Relaxed structures from a DFT study of P substituting for Ru at the coincidence interface of RuAl(110) with Si-terminated 3C-SiC(111)

They can include metastable forms and reference structures, such as a clean host or a free molecule. Learned potentials proposed many of the starting structures, and made any amorphous part.

A periodic cell (Al78C80PRu77Si80), relaxed in r2SCAN with the first 66 atoms held:
316
Lattice="-8.9482 8.4365 0 -5.9655 -12.6547 0 -0.5415 -0.1772 22.9711" pbc="T T T"
Si -8.289 -10.577 20.204
Si -5.266 -9.76 20.234
Si -10.53 -8.459 20.198
Si -4.512 -6.818 20.2
Si -12.781 -6.377 20.186
Si -9.772 -5.571 20.23
Si -6.78 -4.674 20.187
Si -14.988 -4.277 20.176
Si -3.815 -3.89 20.176
Si -11.979 -3.455 20.225
Si -9.026 -2.583 20.207
Si -6.049 -1.75 20.206
Si -3.044 -0.958 20.249
Si -11.249 -0.465 20.199
Si -8.294 0.38 20.213
Si -5.274 1.254 20.211
Si -10.504 2.497 20.154
Si -7.533 3.328 20.23
Si -9.776 5.386 20.202
Si -7.515 -7.658 20.253
C -7.003 -9.369 20.807
C -9.242 -7.257 20.842
C -3.278 -5.556 20.793
C -11.516 -5.171 20.834
C -8.513 -4.281 20.769
C -5.529 -3.414 20.829
C -2.553 -2.675 20.818
C -10.742 -2.168 20.755
C -12.961 -0.067 20.777
C -10.011 0.809 20.804
C -7.011 1.589 20.839
C -9.258 3.713 20.79
C -6.299 4.602 20.774
C -8.579 6.693 20.828
C -6.235 -6.356 20.936
C -13.73 -3.068 20.883
C -7.768 -1.312 20.882
C -4.812 -0.457 20.858
C -1.851 0.372 20.894
C -4.04 2.533 20.858
Ru -6.372 -0.106 22.499
Ru -6.388 -4.475 22.636
Ru -15.377 -4.432 22.608
Ru -3.488 -0.151 22.619
Ru -9.481 -8.559 22.699
Ru -6.478 -8.618 22.744
Ru -3.326 -4.41 22.695
Ru -9.369 -4.341 22.678
Ru -9.439 -0.077 22.74
Al -11.008 1.851 22.734
Al -10.937 -6.439 22.801
Ru -12.351 -4.352 22.76
Al -4.968 -2.362 22.795
Al -2.024 -2.256 22.817
Al -10.909 -2.214 22.808
Al -7.884 -2.237 22.832
Al -7.847 1.945 22.787
Ru -6.439 4.141 22.818
Al -7.944 6.161 22.79
Al -7.885 -10.7 22.891
Al -7.975 -6.51 22.857
Al -4.991 -6.472 22.894
Al -13.923 -2.303 22.874
Ru -12.575 -0.149 22.872
Al -4.851 2.02 22.853
Ru -9.382 3.953 22.886
Al -7.366 -4.181 1.837
Al -4.387 -4.194 1.84
Ru -5.879 -2.079 1.839
Ru -8.901 2.177 1.826
Ru -8.886 6.333 1.838
Ru -5.899 -10.543 1.912
Al -10.311 -8.407 1.895
Al -7.417 -8.406 1.854
Ru -11.86 -6.298 1.897
Ru -8.893 -6.265 1.89
Ru -5.912 -6.297 1.933
Al -13.357 -4.199 1.906
Al -10.394 -4.171 1.916
Ru -11.864 -2.063 1.89
Ru -8.866 -2.087 1.863
Ru -2.93 -2.051 1.867
Al -10.328 0.019 1.904
Al -7.372 0.028 1.863
Al -4.419 0.024 1.861
Al -1.398 0.01 1.896
Ru -11.86 2.114 1.904
Ru -5.879 2.13 1.855
Ru -2.894 2.099 1.908
Al -10.449 4.264 1.95
Al -4.446 -8.417 1.955
Al -7.375 4.255 1.961
Ru -5.913 4.238 3.935
Al -7.369 -10.526 4.047
Ru -8.863 -8.419 3.986
Ru -5.867 -8.419 3.952
Al -10.365 -6.306 4.018
Al -7.393 -6.301 4.027
Al -4.389 -6.297 4.039
Ru -14.846 -4.197 4.003
Ru -11.866 -4.2 4.002
Ru -8.867 -4.205 3.99
Ru -5.884 -4.185 3.968
Ru -2.934 -4.183 4.002
Al -13.344 -2.091 4.042
Al -10.369 -2.084 4.003
Al -7.382 -2.08 3.989
Al -4.39 -2.064 4.005
Al -1.428 -2.074 4
Ru -11.847 0.033 4.014
Ru -8.874 0.037 3.979
Ru -5.894 0.03 3.97
Ru -2.904 0.049 4.016
Al -10.363 2.143 4.013
Al -7.412 2.136 3.986
Al -4.401 2.134 4.017
Ru -8.902 4.249 3.996
Al -7.406 6.351 4.005
Al -10.495 -8.412 5.927
Al -7.228 -8.412 5.925
Al -4.399 -8.401 6.103
Ru -11.87 -6.3 6.122
Al -13.365 -4.19 6.1
Al -10.351 -4.205 6.07
Al -7.391 -4.204 6.068
Al -4.38 -4.186 6.108
Ru -8.892 -2.086 6.102
Ru -5.882 -2.088 6.099
Al -10.37 0.037 6.112
Al -7.399 0.028 6.077
Al -4.385 0.034 6.083
Al -1.424 0.045 6.126
Ru -5.911 2.138 6.105
Ru -11.842 2.154 6.15
Ru -8.892 2.155 6.143
Al -10.372 4.251 6.123
Al -7.402 4.25 6.051
Ru -8.896 6.351 6.144
Ru -5.884 -10.514 6.188
Ru -8.86 -6.436 6.212
Ru -5.885 -6.296 6.152
Ru -11.852 -2.07 6.151
Ru -2.885 -2.074 6.154
Ru -2.894 2.26 6.237
P -8.795 -8.385 7.796
Al -7.414 -2.081 8.137
Ru -5.868 4.262 8.149
Ru -6.011 -8.372 8.241
Al -10.4 -6.214 8.199
Ru -14.828 -4.249 8.248
Ru -11.85 -4.161 8.172
Ru -8.88 -4.213 8.175
Ru -5.89 -4.19 8.185
Al -4.367 -2.113 8.236
Al -10.382 -2.03 8.248
Ru -5.884 -0.019 8.152
Ru -8.885 0.062 8.208
Al -4.486 2.042 8.153
Al -7.365 2.127 8.248
Ru -8.826 4.267 8.245
Al -7.341 -10.634 8.29
Al -4.417 -6.282 8.285
Al -7.327 -6.206 8.285
Ru -2.878 -4.182 8.28
Al -13.329 -2.057 8.287
Al -1.403 -2.097 8.338
Ru -2.921 -0.007 8.274
Ru -11.91 0.101 8.252
Al -10.355 2.157 8.316
Al -7.371 6.374 8.282
Al -10.287 -8.417 10.067
Al -7.444 -8.572 10.239
Al -4.494 -4.193 10.158
Al -13.231 -4.128 10.197
Al -10.333 -4.061 10.193
Al -7.463 -4.149 10.179
Al -10.405 0.085 10.231
Al -7.278 0.064 10.194
Al -10.24 4.211 10.228
Al -7.321 4.253 10.211
Al -4.457 -8.43 10.271
Ru -5.964 -2.095 10.259
Ru -8.832 -2.037 10.308
Al -4.463 -0.112 10.285
Al -1.442 0.011 10.268
Ru -5.707 2.139 10.335
Ru -5.878 -10.553 10.372
Ru -11.772 -6.335 10.353
Ru -2.967 2.063 10.374
Ru -8.99 -6.257 10.451
Ru -11.821 -2.038 10.461
Ru -8.774 2.086 10.541
Ru -11.984 2.215 10.646
Ru -6.122 -6.319 10.792
Ru -8.784 6.519 10.791
Ru -2.875 -2.287 10.856
Si -10.407 2.401 12.532
Si -8.304 -10.541 12.62
Si -5.37 -9.772 12.589
Si -10.601 -8.521 12.644
Si -4.515 -6.835 12.601
Si -12.748 -6.396 12.556
Si -9.785 -5.513 12.601
Si -15.01 -4.196 12.628
Si -3.859 -3.784 12.649
Si -12.01 -3.291 12.618
Si -9.055 -2.539 12.625
Si -6.081 -1.658 12.575
Si -11.328 -0.587 12.634
Si -5.365 1.322 12.625
Si -7.632 3.235 12.614
Si -7.584 -7.583 12.668
Si -6.8 -4.636 12.669
Si -3.128 -0.782 12.71
Si -8.345 0.475 12.654
Si -9.816 5.427 12.67
C -3.288 -5.512 13.127
C -6.288 -6.352 13.207
C -11.53 -5.065 13.197
C -2.594 -2.525 13.217
C -8.534 6.715 13.179
C -7.076 -9.278 13.296
C -9.333 -7.22 13.254
C -8.541 -4.25 13.277
C -5.566 -3.377 13.284
C -13.76 -2.99 13.316
C -7.803 -1.256 13.271
C -4.85 -0.392 13.292
C -13.05 -0.078 13.277
C -1.829 0.417 13.293
C -10.088 0.737 13.309
C -4.073 2.504 13.347
C -9.331 3.755 13.305
C -6.365 4.564 13.252
C -10.741 -2.174 13.41
C -7.071 1.642 13.387
Si -3.305 -5.543 15.103
Si -11.529 -5.094 15.129
Si -6.329 4.585 15.149
Si -8.546 6.701 15.135
Si -7.065 -9.3 15.178
Si -9.301 -7.215 15.171
Si -6.29 -6.373 15.158
Si -8.544 -4.251 15.168
Si -5.567 -3.398 15.164
Si -13.767 -2.989 15.181
Si -2.602 -2.552 15.163
Si -10.768 -2.158 15.233
Si -7.804 -1.281 15.167
Si -4.835 -0.422 15.177
Si -13.03 -0.06 15.161
Si -1.835 0.404 15.182
Si -10.051 0.774 15.178
Si -7.06 1.651 15.22
Si -4.071 2.503 15.209
Si -9.31 3.749 15.171
C -5.041 -5.109 15.736
C -6.554 -10.997 15.801
C -8.785 -8.888 15.826
C -5.804 -8.056 15.797
C -11.041 -6.791 15.762
C -8.031 -5.956 15.769
C -13.272 -4.697 15.765
C -10.275 -3.864 15.819
C -7.293 -2.988 15.789
C -4.32 -2.131 15.782
C -12.518 -1.74 15.817
C -1.334 -1.311 15.763
C -9.523 -0.892 15.832
C -6.553 -0.039 15.834
C -3.563 0.804 15.823
C -11.786 1.216 15.768
C -8.81 2.059 15.803
C -5.809 2.917 15.822
C -11.05 4.181 15.75
C -8.058 5.014 15.774
Si -6.549 -10.999 17.688
Si -8.782 -8.887 17.711
Si -5.793 -8.066 17.7
Si -11.032 -6.796 17.67
Si -8.029 -5.961 17.685
Si -5.045 -5.118 17.652
Si -13.263 -4.693 17.668
Si -10.273 -3.857 17.706
Si -7.29 -2.994 17.68
Si -4.314 -2.15 17.683
Si -12.507 -1.738 17.698
Si -1.332 -1.323 17.681
Si -9.523 -0.887 17.698
Si -6.547 -0.035 17.71
Si -3.562 0.803 17.707
Si -11.772 1.21 17.665
Si -8.788 2.056 17.684
Si -5.801 2.921 17.695
Si -11.037 4.168 17.66
Si -8.047 5.003 17.677
C -8.279 -10.593 18.323
C -5.288 -9.768 18.322
C -10.519 -8.473 18.301
C -7.513 -7.633 18.339
C -4.551 -6.798 18.301
C -12.776 -6.38 18.29
C -9.77 -5.553 18.317
C -6.773 -4.698 18.284
C -15.007 -4.266 18.291
C -3.817 -3.848 18.276
C -12.018 -3.444 18.313
C -9.011 -2.584 18.314
C -6.04 -1.733 18.32
C -3.065 -0.9 18.335
C -11.257 -0.471 18.292
C -8.279 0.37 18.324
C -5.288 1.23 18.327
C -10.527 2.475 18.272
C -7.536 3.309 18.312
C -9.782 5.421 18.288

A periodic cell (Al78C80PRu77Si80), relaxed in r2SCAN with the first 66 atoms held:
316
Lattice="-8.9482 8.4365 0 -5.9655 -12.6547 0 -0.5415 -0.1772 22.9711" pbc="T T T"
Si -8.289 -10.577 20.204
Si -5.266 -9.76 20.234
Si -10.53 -8.459 20.198
Si -4.512 -6.818 20.2
Si -12.781 -6.377 20.186
Si -9.772 -5.571 20.23
Si -6.78 -4.674 20.187
Si -14.988 -4.277 20.176
Si -3.815 -3.89 20.176
Si -11.979 -3.455 20.225
Si -9.026 -2.583 20.207
Si -6.049 -1.75 20.206
Si -3.044 -0.958 20.249
Si -11.249 -0.465 20.199
Si -8.294 0.38 20.213
Si -5.274 1.254 20.211
Si -10.504 2.497 20.154
Si -7.533 3.328 20.23
Si -9.776 5.386 20.202
Si -7.515 -7.658 20.253
C -7.003 -9.369 20.807
C -9.242 -7.257 20.842
C -3.278 -5.556 20.793
C -11.516 -5.171 20.834
C -8.513 -4.281 20.769
C -5.529 -3.414 20.829
C -2.553 -2.675 20.818
C -10.742 -2.168 20.755
C -12.961 -0.067 20.777
C -10.011 0.809 20.804
C -7.011 1.589 20.839
C -9.258 3.713 20.79
C -6.299 4.602 20.774
C -8.579 6.693 20.828
C -6.235 -6.356 20.936
C -13.73 -3.068 20.883
C -7.768 -1.312 20.882
C -4.812 -0.457 20.858
C -1.851 0.372 20.894
C -4.04 2.533 20.858
Ru -6.372 -0.106 22.499
Ru -6.388 -4.475 22.636
Ru -15.377 -4.432 22.608
Ru -3.488 -0.151 22.619
Ru -9.481 -8.559 22.699
Ru -6.478 -8.618 22.744
Ru -3.326 -4.41 22.695
Ru -9.369 -4.341 22.678
Ru -9.439 -0.077 22.74
Al -11.008 1.851 22.734
Al -10.937 -6.439 22.801
Ru -12.351 -4.352 22.76
Al -4.968 -2.362 22.795
Al -2.024 -2.256 22.817
Al -10.909 -2.214 22.808
Al -7.884 -2.237 22.832
Al -7.847 1.945 22.787
Ru -6.439 4.141 22.818
Al -7.944 6.161 22.79
Al -7.885 -10.7 22.891
Al -7.975 -6.51 22.857
Al -4.991 -6.472 22.894
Al -13.923 -2.303 22.874
Ru -12.575 -0.149 22.872
Al -4.851 2.02 22.853
Ru -9.382 3.953 22.886
Al -7.373 -4.154 1.826
Al -4.392 -4.174 1.837
Ru -5.884 -2.051 1.828
Al -4.425 0.052 1.85
Ru -8.903 2.219 1.818
Ru -8.887 6.358 1.832
Ru -5.908 -10.51 1.913
Al -10.326 -8.377 1.903
Al -7.417 -8.379 1.862
Ru -11.861 -6.266 1.895
Ru -5.919 -6.271 1.93
Ru -8.899 -6.237 1.886
Al -13.364 -4.17 1.905
Al -10.408 -4.138 1.909
Ru -8.876 -2.053 1.853
Ru -11.876 -2.026 1.886
Ru -2.936 -2.027 1.856
Al -1.4 0.033 1.888
Al -10.339 0.053 1.899
Al -7.379 0.06 1.854
Ru -11.868 2.141 1.903
Ru -2.898 2.133 1.907
Ru -5.883 2.165 1.855
Al -4.477 -8.384 1.985
Al -10.457 4.293 1.956
Al -7.353 4.29 1.988
Al -7.385 -10.473 4.047
Ru -8.873 -8.355 3.985
Ru -5.929 -8.36 4.018
Al -10.379 -6.238 4.001
Al -7.399 -6.235 4.014
Al -4.412 -6.245 4.04
Ru -14.856 -4.14 4.001
Ru -11.88 -4.129 4.001
Ru -8.885 -4.121 3.964
Ru -5.903 -4.124 3.952
Ru -2.95 -4.132 4.001
Al -13.358 -2.017 4.031
Al -10.387 -2.008 3.991
Al -7.413 -2.008 3.953
Al -4.411 -2.014 3.979
Al -1.426 -2.029 3.984
Ru -11.868 0.102 4.017
Ru -8.891 0.116 3.963
Ru -5.908 0.095 3.952
Ru -2.914 0.078 3.985
Al -10.386 2.208 4.021
Al -7.417 2.207 3.985
Al -4.414 2.191 4.007
Ru -8.904 4.306 4.004
Ru -5.889 4.303 3.998
Al -7.405 6.407 3.982
Al -7.405 -4.096 6.048
Ru -5.95 -1.985 6.034
Al -10.384 -8.322 6.069
Al -7.382 -8.337 6.098
Al -4.419 -8.308 6.111
Ru -11.885 -6.199 6.095
Ru -8.878 -6.206 6.094
Ru -5.908 -6.209 6.149
Al -13.368 -4.092 6.106
Al -10.371 -4.091 6.062
Al -4.431 -4.096 6.087
Ru -11.864 -1.969 6.147
Ru -8.913 -1.973 6.091
Ru -2.91 -2.009 6.108
Al -10.388 0.146 6.091
Al -7.43 0.141 6.052
Al -4.408 0.108 6.062
Al -1.439 0.11 6.133
Ru -5.928 2.238 6.098
Ru -2.938 2.192 6.125
Ru -8.912 2.259 6.146
Al -10.391 4.348 6.123
Al -7.415 4.342 6.089
Ru -8.875 6.445 6.118
Ru -5.888 -10.439 6.157
Ru -11.878 2.251 6.182
Al -4.505 -1.995 8.01
Ru -8.886 -8.297 8.131
Ru -8.878 -4.073 8.146
Al -7.438 -1.941 8.135
Ru -5.923 0.17 8.116
Al -7.414 -10.437 8.182
Ru -5.889 -8.26 8.245
Al -10.365 -6.179 8.154
Ru -14.841 -4.113 8.25
Ru -11.844 -4.067 8.176
Ru -5.934 -4.101 8.187
Al -1.398 -1.951 8.207
Ru -8.919 0.195 8.189
Al -7.403 2.301 8.242
Al -4.465 2.28 8.187
Ru -5.934 4.403 8.169
Al -7.41 -6.197 8.251
Al -4.433 -6.161 8.337
Ru -2.951 -4.055 8.291
Al -13.312 -1.95 8.273
Al -10.374 -1.929 8.259
Ru -2.982 0.032 8.325
Ru -11.88 0.214 8.256
Al -10.393 2.316 8.344
Ru -8.911 4.414 8.277
Al -7.385 6.502 8.282
Al -10.363 -8.294 10.108
Al -7.454 -8.332 10.149
Al -13.257 -3.989 10.206
Al -10.296 -3.956 10.195
Al -7.459 -4.023 10.206
Al -4.612 -4.008 10.203
Ru -5.878 -1.867 10.193
Al -10.399 0.198 10.244
Al -7.362 0.212 10.163
Al -1.387 0.192 10.248
Al -4.617 0.414 10.229
Al -7.379 4.463 10.218
Ru -5.881 -10.364 10.313
Al -4.409 -8.289 10.285
Ru -9.014 -6.148 10.329
Ru -8.822 -1.914 10.335
P -3.428 -1.629 10.303
Ru -2.879 2.248 10.281
Al -10.321 4.472 10.269
Ru -11.779 -6.162 10.365
Ru -11.815 -1.925 10.463
Ru -8.85 2.217 10.503
Ru -5.92 2.4 10.475
Ru -3.074 -5.801 10.843
Ru -6.092 -6.252 10.857
Ru -8.743 6.618 10.856
Si -8.341 -10.612 12.585
Si -5.353 -9.816 12.577
Si -12.721 -6.439 12.571
Si -9.748 -5.563 12.561
Si -15.014 -4.277 12.643
Si -11.998 -3.337 12.613
Si -9.037 -2.585 12.632
Si -6.062 -1.744 12.554
Si -11.317 -0.635 12.63
Si -10.373 2.376 12.566
Si -7.529 3.201 12.602
Si -10.576 -8.603 12.655
Si -7.592 -7.658 12.659
Si -4.527 -6.884 12.661
Si -6.798 -4.696 12.697
Si -3.796 -3.942 12.687
Si -3.095 -0.945 12.66
Si -8.32 0.371 12.672
Si -5.353 1.282 12.657
Si -9.806 5.376 12.681
C -6.298 -6.419 13.22
C -3.262 -5.631 13.219
C -11.504 -5.105 13.186
C -4.812 -0.477 13.239
C -8.516 6.651 13.193
C -7.075 -9.355 13.277
C -9.322 -7.277 13.261
C -8.529 -4.291 13.289
C -5.531 -3.457 13.273
C -13.762 -3.045 13.288
C -2.587 -2.638 13.275
C -7.771 -1.334 13.289
C -13.039 -0.132 13.281
C -1.841 0.329 13.257
C -10.062 0.689 13.291
C -9.263 3.702 13.295
C -6.323 4.535 13.281
C -10.73 -2.217 13.405
C -7.067 1.572 13.388
C -4.066 2.437 13.382
Si -3.282 -5.599 15.144
Si -11.513 -5.13 15.121
Si -8.532 6.662 15.143
Si -7.06 -9.35 15.164
Si -9.293 -7.256 15.166
Si -6.287 -6.414 15.169
Si -8.532 -4.288 15.172
Si -5.54 -3.447 15.163
Si -13.762 -3.031 15.165
Si -2.58 -2.618 15.171
Si -10.757 -2.196 15.231
Si -7.78 -1.333 15.176
Si -4.806 -0.481 15.154
Si -13.02 -0.101 15.169
Si -1.835 0.346 15.163
Si -10.034 0.732 15.176
Si -7.048 1.603 15.227
Si -4.06 2.457 15.224
Si -9.275 3.703 15.172
Si -6.308 4.556 15.164
C -5.027 -5.156 15.747
C -6.551 -11.046 15.786
C -8.775 -8.928 15.829
C -5.799 -8.099 15.795
C -11.026 -6.819 15.772
C -8.024 -5.992 15.774
C -13.258 -4.731 15.76
C -10.264 -3.897 15.82
C -7.271 -3.034 15.794
C -4.303 -2.179 15.79
C -12.511 -1.781 15.81
C -1.321 -1.354 15.771
C -9.506 -0.932 15.827
C -6.526 -0.085 15.826
C -3.554 0.756 15.822
C -11.767 1.162 15.784
C -8.794 2.015 15.808
C -5.802 2.879 15.826
C -11.019 4.123 15.771
C -8.041 4.979 15.783
Si -6.545 -11.027 17.679
Si -8.775 -8.91 17.71
Si -5.79 -8.091 17.699
Si -11.024 -6.814 17.673
Si -8.024 -5.983 17.686
Si -5.037 -5.143 17.658
Si -13.256 -4.713 17.665
Si -10.266 -3.878 17.706
Si -7.277 -3.02 17.683
Si -4.306 -2.176 17.684
Si -12.503 -1.764 17.695
Si -1.324 -1.345 17.681
Si -9.513 -0.911 17.696
Si -6.533 -0.062 17.706
Si -3.555 0.774 17.705
Si -11.761 1.179 17.675
Si -8.779 2.03 17.689
Si -5.795 2.899 17.698
Si -11.021 4.138 17.667
Si -8.04 4.982 17.682
C -8.274 -10.616 18.321
C -5.285 -9.791 18.319
C -10.513 -8.492 18.302
C -7.508 -7.653 18.341
C -4.545 -6.822 18.302
C -12.77 -6.397 18.292
C -9.764 -5.571 18.322
C -6.766 -4.72 18.289
C -15 -4.286 18.292
C -3.807 -3.871 18.278
C -12.012 -3.463 18.314
C -9.001 -2.605 18.313
C -6.032 -1.755 18.323
C -3.059 -0.922 18.339
C -11.249 -0.499 18.294
C -8.268 0.346 18.322
C -5.28 1.21 18.328
C -10.518 2.448 18.279
C -7.53 3.289 18.316
C -9.774 5.401 18.294
